Relaxed crystal structures

Cr3AlC2 (P-6m2), relaxed in r2SCAN:
{"group": "P-6m2", "cell": {"a": 2.904, "c": 8.81}, "sites": [["Cr", "1a", 0, 0, 0], ["Cr", "2i", "2/3", "1/3", 0.2578], ["C", "2h", "1/3", "2/3", 0.1419], ["Al", "1b", 0, 0, 0.5]]}
